Relaxed structures: R-3m NaInS2(10-11) on I4/mmm Bi2O2Se(101)

2 cells of NaInS2(10-11) on 2 of Bi2O2Se(101), with [01-1-1] along [1-1-1]; the film is strained by +2.0% and −3.7% in the plane and +0.4% along its normal. The learned potential PET-MAD placed the film on the substrate, for up to three pairs of terminations. DFT then relaxed up to 6 Å on each side of the interface, with the rest of the substrate held and the rest of the film rigid, and the same atoms of each slab alone.

The interface (24 Bi, 12 In, 12 Na, 24 O, 24 S and 12 Se atoms), relaxed in r2SCAN+rVV10:
108
Lattice="1.9422 6.4131 0 -7.769 0 0 0 0 56" pbc="T T F"
Bi -3.9 1.358 7.03
Bi -0.015 1.358 7.03
O -5.828 2.594 7.207
O -1.944 2.594 7.207
Se -3.879 5.837 8.13
Se 0.006 5.837 8.13
O -3.885 2.232 9.01
O -0.001 2.232 9.01
Bi -5.829 3.426 9.219
Bi -1.945 3.426 9.219
Bi -3.886 0.46 10.605
Bi -0.001 0.46 10.605
O -5.827 1.754 10.89
O -1.942 1.754 10.89
Se -3.885 4.706 11.81
Se 0 4.706 11.81
O -3.884 1.205 12.736
O 0 1.205 12.736
Bi -5.827 2.407 13.118
Bi -1.942 2.407 13.118
Bi -5.827 5.828 14.205
Bi -1.942 5.828 14.205
O -5.827 0.617 14.587
O -1.942 0.617 14.587
Se -3.885 3.529 15.512
Se 0 3.529 15.512
O -3.884 0.029 16.438
O 0 0.029 16.438
Bi -5.827 1.231 16.82
Bi -1.942 1.231 16.82
Bi -5.827 4.652 17.907
Bi -1.942 4.652 17.907
O -3.885 5.854 18.289
O 0 5.854 18.289
Se -3.885 2.353 19.215
Se 0 2.353 19.215
O -5.827 5.265 20.14
O -1.942 5.265 20.14
Bi -5.827 0.054 20.522
Bi -1.942 0.054 20.522
Bi -5.827 3.475 21.609
Bi -1.942 3.475 21.609
O -3.885 4.677 21.991
O 0 4.677 21.991
Se -3.883 1.156 22.889
Se -0.003 1.151 22.894
O -5.821 4.122 23.839
O -1.948 4.128 23.834
Bi -3.9 5.376 24.125
Bi 0.017 5.373 24.149
Bi -1.958 2.412 25.396
Bi -5.818 2.37 25.491
O -3.881 3.6 25.687
O -0.007 3.559 25.669
Se -3.862 0.035 26.687
Se -0.018 0.05 26.698
O -1.944 3.142 27.491
O -5.826 3.206 27.491
Bi -0.005 4.307 27.73
Bi -3.91 4.448 27.709
Na -2.01 1.298 28.797
S -3.902 2.818 30.346
S -0.058 2.792 30.353
In -5.864 4.047 31.445
In -1.986 4.076 31.461
S -3.942 5.77 32.127
S -0.037 5.786 32.058
Na -3.934 1.263 32.761
Na -0.043 1.26 32.773
S -5.884 3.108 33.781
S -1.976 3.114 33.791
In -3.933 4.77 34.554
In -0.046 4.777 34.555
S -1.991 6.337 35.403
S 1.894 6.337 35.403
Na -5.875 1.805 36.181
Na -1.991 1.805 36.181
S -3.933 3.687 36.959
S -0.048 3.687 36.959
In -5.875 5.274 37.814
In -1.99 5.274 37.814
S -5.875 0.448 38.669
S -1.991 0.448 38.669
Na -3.933 2.33 39.447
Na -0.048 2.33 39.447
S -5.875 4.212 40.225
S -1.99 4.212 40.225
In -3.933 5.799 41.08
In -0.048 5.799 41.08
S -3.933 0.972 41.934
S -0.049 0.972 41.934
Na -5.875 2.854 42.712
Na -1.991 2.854 42.712
S -3.933 4.736 43.49
S -0.048 4.736 43.49
In -1.991 6.294 44.325
In 1.893 6.301 44.346
S -5.858 1.537 45.115
S -2.012 1.525 45.116
Na -3.96 3.37 46.105
Na -0.024 3.392 46.084
S -5.852 5.321 46.783
S -2.012 5.272 46.81
In -1.967 0.586 47.475
In -5.896 0.679 47.493
S -3.897 1.761 48.647
S -0.084 1.886 48.577
Na -2.032 3.715 49.053

The strained slab of R-3m NaInS2(10-11) alone (12 In, 12 Na and 24 S atoms), relaxed in r2SCAN+rVV10:
48
Lattice="1.9422 6.4131 0 -7.769 0 0 0 0 33.6" pbc="T T F"
Na -1.969 0.986 7.126
S -0.092 2.913 7.63
S -3.912 2.824 7.668
In -5.866 4.028 8.755
In -2.024 4.107 8.777
S -0.04 5.838 9.425
S -3.966 5.787 9.467
Na -3.97 1.306 10.146
Na -0.033 1.324 10.131
S -5.905 3.151 11.13
S -1.982 3.164 11.133
In -3.946 4.804 11.899
In -0.059 4.81 11.919
S -2.003 6.371 12.758
S 1.881 6.371 12.758
Na -5.887 1.84 13.536
Na -2.003 1.84 13.536
S -3.945 3.722 14.314
S -0.06 3.722 14.314
In -5.887 5.309 15.169
In -2.003 5.309 15.169
S -5.888 0.482 16.023
S -2.003 0.482 16.023
Na -3.945 2.364 16.801
Na -0.061 2.364 16.801
S -5.887 4.246 17.579
S -2.003 4.246 17.579
In -3.945 5.833 18.434
In -0.061 5.833 18.434
S -3.946 1.007 19.289
S -0.061 1.007 19.289
Na -5.887 2.889 20.067
Na -2.003 2.889 20.067
S -3.945 4.771 20.845
S -0.06 4.771 20.845
In -2.003 6.329 21.679
In 1.881 6.336 21.7
S -5.87 1.571 22.47
S -2.024 1.56 22.47
Na -0.036 3.426 23.438
Na -3.973 3.405 23.459
S -5.864 5.355 24.138
S -2.024 5.307 24.165
In -1.979 0.621 24.829
In -5.908 0.714 24.848
S -0.096 1.92 25.931
S -3.909 1.795 26.002
Na -2.045 3.749 26.408
